Relaxed point defects in AgCuHgSnSe4 (I-4)

Each is one defect in a periodic cell, named by the atoms that it adds and removes. Nearby atoms may have rearranged, and its site needn't be the most stable one. Unless it was free, the lattice is the bulk crystal's, which may come from another functional.

Sn in place of one Hg atom (Ag6Cu6Hg5Se24Sn7, charge +2), loosely relaxed in r2SCAN:
48
Lattice="2.9283 -8.7849 -6.1502 2.9283 8.7849 -6.1502 8.7849 -2.9283 6.1502" pbc="T T T"
Cu 5.847 -2.889 -9.191
Cu 5.893 2.908 -9.191
Se 4.428 -4.297 -7.806
Se 7.256 -1.52 -7.723
Se 4.477 1.519 -7.74
Hg 5.807 -5.86 -6.156
Ag 8.828 -2.962 -6.109
Sn 5.858 -0.001 -6.133
Se 4.33 -1.405 -4.564
Se 4.28 -7.311 -4.488
Se 7.411 -4.477 -4.506
Se 13.273 -4.446 -4.497
Se 10.214 -1.417 -4.5
Se 7.362 1.397 -4.532
Se 4.284 4.497 -4.484
Sn 5.907 -8.716 -3.083
Cu 8.792 -5.878 -3.077
Sn 5.927 -2.967 -3.051
Sn 11.672 -3.006 -3.094
Cu 2.943 0.047 -3.118
Cu 8.794 -0.026 -3.107
Sn 5.773 2.979 -3.026
Se 10.221 -10.372 -1.677
Se 4.34 -4.446 -1.66
Se 1.544 -1.356 -1.717
Se 7.366 -1.349 -1.666
Se 4.334 1.354 -1.653
Se 10.189 1.363 -1.693
Se 7.375 4.474 -1.673
Se 7.397 -7.218 -1.621
Se 10.162 -4.497 -1.644
Hg 8.877 -8.792 -0.021
Ag 5.837 -5.859 -0.023
Ag 11.668 -5.887 -0.004
Hg 2.918 -2.862 -0.004
Hg 8.754 -2.92 0.027
Ag 0.015 -0.037 -0.026
Ag 5.833 -0.023 0.018
Ag 11.699 0.05 0.005
Hg 8.769 2.885 0.004
Se 7.208 -4.382 1.644
Se 10.33 -1.49 1.63
Se 10.364 -7.395 1.704
Se 4.469 -1.518 1.699
Se 7.217 1.491 1.651
Sn 8.787 -5.855 3.069
Cu 5.871 -2.942 3.072
Sn 8.78 0 3.071

Hg in place of one Cu atom (Ag16Cu15Hg17Se64Sn16, charge +1), relaxed in r2SCAN:
128
Lattice="11.7131 11.7131 0 -11.7131 11.7131 0 0 11.7131 12.3004" pbc="T T T"
Hg -2.933 8.764 0.001
Ag 0.017 11.681 0.004
Ag 5.873 17.537 0
Se -1.532 4.475 1.506
Se -10.195 13.091 1.505
Se -7.215 10.18 1.637
Se 4.464 10.214 1.648
Se -1.386 16.068 1.65
Se 4.459 16.073 1.638
Se -4.518 7.394 1.666
Se 1.372 7.4 1.679
Se -1.385 10.212 1.659
Se -4.496 13.226 1.668
Se 1.349 13.23 1.674
Se 7.188 13.215 1.695
Se -7.214 16.078 1.678
Se -4.506 19.09 1.673
Se 1.357 19.069 1.665
Se -1.4 21.89 1.662
Sn 2.972 5.923 3.062
Cu -5.845 8.816 3.087
Cu 0.016 8.836 3.082
Cu 5.847 8.813 3.064
Sn -8.716 11.678 3.084
Sn -2.923 11.73 3.079
Sn 2.925 11.725 3.073
Sn 8.741 11.659 3.063
Cu -5.822 14.655 3.087
Cu 0 14.67 3.073
Cu 5.818 14.671 3.063
Sn -2.924 17.583 3.068
Sn 2.935 17.579 3.08
Sn 8.735 17.619 3.092
Cu -0.003 20.473 3.067
Hg -0.005 26.348 3.078
Se -1.411 7.444 4.464
Se -4.416 10.166 4.498
Se 1.443 10.165 4.506
Se -7.233 13.26 4.478
Se -1.396 13.28 4.48
Se 4.45 13.277 4.479
Se -4.409 16.017 4.495
Se 1.436 16.014 4.492
Se 7.256 16.03 4.482
Se -7.235 19.15 4.493
Se -1.404 19.123 4.489
Se 4.459 19.136 4.479
Se -4.452 21.846 4.508
Se 1.445 21.847 4.461
Se -10.156 16.163 4.64
Se -1.543 24.828 4.648
Ag 2.934 14.608 6.148
Ag -2.912 20.458 6.15
Hg -0.024 11.679 6.152
Hg 5.82 11.682 6.15
Ag -2.906 14.606 6.15
Ag 8.705 14.683 6.19
Hg -5.852 17.524 6.15
Hg -0.01 17.522 6.15
Hg 5.814 17.544 6.172
Hg 11.595 17.633 6.216
Ag -8.768 20.468 6.154
Ag 2.948 20.461 6.151
Ag 8.788 20.474 6.159
Hg 0.102 23.274 6.229
Hg 5.867 23.379 6.178
Ag 3.016 26.265 6.184
Se -1.574 10.3 7.824
Se 1.54 13.137 7.806
Se -4.311 13.152 7.807
Se 4.27 16.147 7.829
Se -7.429 16.172 7.824
Se -1.578 16.158 7.827
Se -10.165 19.006 7.812
Se -4.319 18.999 7.803
Se 1.531 19.001 7.795
Se 7.395 18.995 7.801
Se -7.435 22.013 7.829
Se -1.584 21.999 7.834
Se 4.276 22.011 7.823
Se -4.328 24.835 7.814
Se 1.556 24.856 7.815
Se -1.587 27.859 7.836
Sn 0.008 8.805 9.227
Cu -2.944 11.724 9.215
Cu 2.933 11.744 9.225
Sn -5.866 14.66 9.219
Sn 0 14.651 9.217
Sn 5.864 14.652 9.222
Cu -8.776 17.604 9.235
Cu -2.945 17.587 9.217
Cu 2.916 17.606 9.211
Cu 8.769 17.596 9.224
Sn -5.85 20.515 9.226
Sn -0.006 20.5 9.233
Sn 5.855 20.508 9.225
Cu 2.944 23.445 9.234
Cu -2.915 23.454 9.235
Sn 0.007 26.367 9.234
Se -1.488 13.071 10.628
Se -4.342 16.205 10.626
Se 1.513 16.223 10.62
Se -7.337 18.944 10.642
Se -1.514 18.946 10.637
Se 4.36 18.935 10.637
Se -10.168 22.052 10.627
Se -4.323 22.064 10.629
Se 1.517 22.067 10.624
Se 7.379 22.062 10.631
Se -7.332 24.795 10.638
Se -1.487 24.803 10.647
Se 4.366 24.805 10.644
Se -4.33 27.915 10.632
Se 1.533 27.92 10.627
Se -1.485 30.651 10.631
Hg 3.023 14.73 12.225
Hg 8.669 26.21 12.229
Ag 0.07 17.622 12.273
Hg 2.928 20.484 12.27
Ag -5.831 23.395 12.298
Ag 5.86 23.391 12.292
Hg -2.938 26.324 12.298
Hg 2.906 26.307 12.296
Ag 0.007 29.244 12.29
Ag -5.835 29.262 12.294
Hg -2.955 32.149 12.272
Hg 2.909 32.15 12.294
Ag -0.058 35.022 12.259

Cu in place of one Hg atom (Ag16Cu17Hg15Se64Sn16, charge -1), relaxed in r2SCAN:
128
Lattice="11.7131 11.7131 0 -11.7131 11.7131 0 0 11.7131 12.3004" pbc="T T T"
Hg -8.816 14.57 0.021
Hg 8.769 14.609 0.014
Ag 0.052 17.566 0.009
Hg -2.915 20.499 0.019
Hg 2.924 20.468 0.023
Ag 0.023 23.411 0.024
Se -1.393 10.222 1.637
Se 4.467 10.212 1.649
Se -7.255 16.078 1.648
Se -1.385 16.08 1.641
Se -1.378 4.335 1.685
Se -4.504 7.381 1.667
Se 1.344 7.372 1.666
Se -7.268 10.236 1.674
Se -10.364 13.224 1.714
Se -4.499 13.231 1.663
Se 1.353 13.231 1.666
Se 7.228 13.225 1.696
Se 4.468 16.069 1.658
Se -4.491 19.088 1.672
Se 1.34 19.131 1.723
Se -1.375 21.943 1.687
Sn -2.928 5.873 3.07
Sn 2.916 5.869 3.084
Cu -5.88 8.818 3.061
Cu -0.015 8.813 3.061
Cu 5.872 8.818 3.08
Sn -2.931 11.724 3.073
Sn 2.931 11.73 3.072
Cu -5.875 14.659 3.06
Cu -0.007 14.673 3.064
Cu 5.868 14.661 3.078
Sn -2.918 17.587 3.086
Sn 2.926 17.591 3.076
Sn -2.883 23.473 3.138
Cu -0.047 26.314 3.145
Cu 0.03 20.599 3.172
Sn 2.871 23.401 3.155
Se -1.401 7.418 4.48
Se -4.432 10.163 4.489
Se 1.431 10.157 4.485
Se -7.276 13.288 4.476
Se -1.401 13.276 4.477
Se 4.459 13.271 4.485
Se -10.272 15.996 4.504
Se -4.43 16.01 4.483
Se 1.43 16.021 4.491
Se 7.301 16.018 4.497
Se -7.256 19.135 4.477
Se 4.444 19.143 4.487
Se -1.414 19.152 4.503
Se -4.402 21.863 4.496
Se -1.286 24.857 4.618
Se 1.284 22.036 4.663
Ag -2.921 14.614 6.148
Ag 2.947 14.621 6.147
Hg 5.843 17.54 6.144
Ag 2.869 20.515 6.077
Ag 8.79 20.469 6.144
Cu -0.024 23.442 6.14
Hg 5.807 23.409 6.138
Ag -2.852 26.304 6.091
Hg -0.026 29.219 6.148
Hg -0.012 11.68 6.15
Hg -5.873 17.532 6.156
Hg 0.004 17.571 6.157
Ag -8.769 20.469 6.152
Ag -2.868 20.532 6.226
Hg -5.837 23.387 6.152
Ag 2.896 26.256 6.208
Se -1.41 22.155 7.656
Se 1.39 24.722 7.658
Se -1.572 10.3 7.824
Se -4.318 13.135 7.803
Se 1.547 13.142 7.807
Se -7.439 16.141 7.818
Se -1.566 16.161 7.818
Se 4.283 16.162 7.827
Se -10.179 18.994 7.8
Se -4.311 19.006 7.801
Se 1.557 19.014 7.808
Se 7.405 18.995 7.811
Se -7.426 22.02 7.824
Se 4.267 22.003 7.804
Se -4.289 24.867 7.787
Se -1.58 27.863 7.827
Cu -2.867 23.394 9.135
Cu 2.858 23.482 9.137
Sn 0.013 8.805 9.23
Cu -2.923 11.741 9.232
Cu 2.941 11.744 9.237
Sn 5.869 14.649 9.217
Sn -5.854 14.651 9.227
Sn 0.004 14.658 9.228
Cu -2.917 17.604 9.228
Cu 2.919 17.599 9.228
Sn -5.853 20.514 9.228
Sn 5.859 20.524 9.218
Sn -0.029 20.567 9.153
Sn 0.035 26.323 9.16
Cu -2.907 29.307 9.237
Cu 2.912 29.285 9.223
Se -4.325 16.205 10.632
Se 1.529 16.199 10.643
Se -7.363 18.948 10.638
Se -1.477 18.969 10.615
Se 4.367 18.952 10.64
Se -10.182 22.068 10.642
Se -4.302 22.073 10.594
Se 1.52 22.07 10.599
Se 7.383 22.07 10.639
Se -1.493 24.792 10.595
Se 4.331 24.787 10.601
Se -4.324 27.914 10.632
Se 1.513 27.902 10.618
Se -1.487 13.092 10.651
Se -7.338 24.803 10.653
Se -1.483 30.67 10.654
Ag -0.021 17.533 12.296
Hg -2.943 20.457 12.277
Hg 2.885 20.478 12.28
Ag -5.83 23.367 12.298
Ag 0.007 23.409 12.266
Ag 5.857 23.433 12.299
Hg -2.911 26.3 12.28
Hg 2.917 26.327 12.283
Ag -5.837 29.259 12.299
Ag 5.863 29.258 12.296
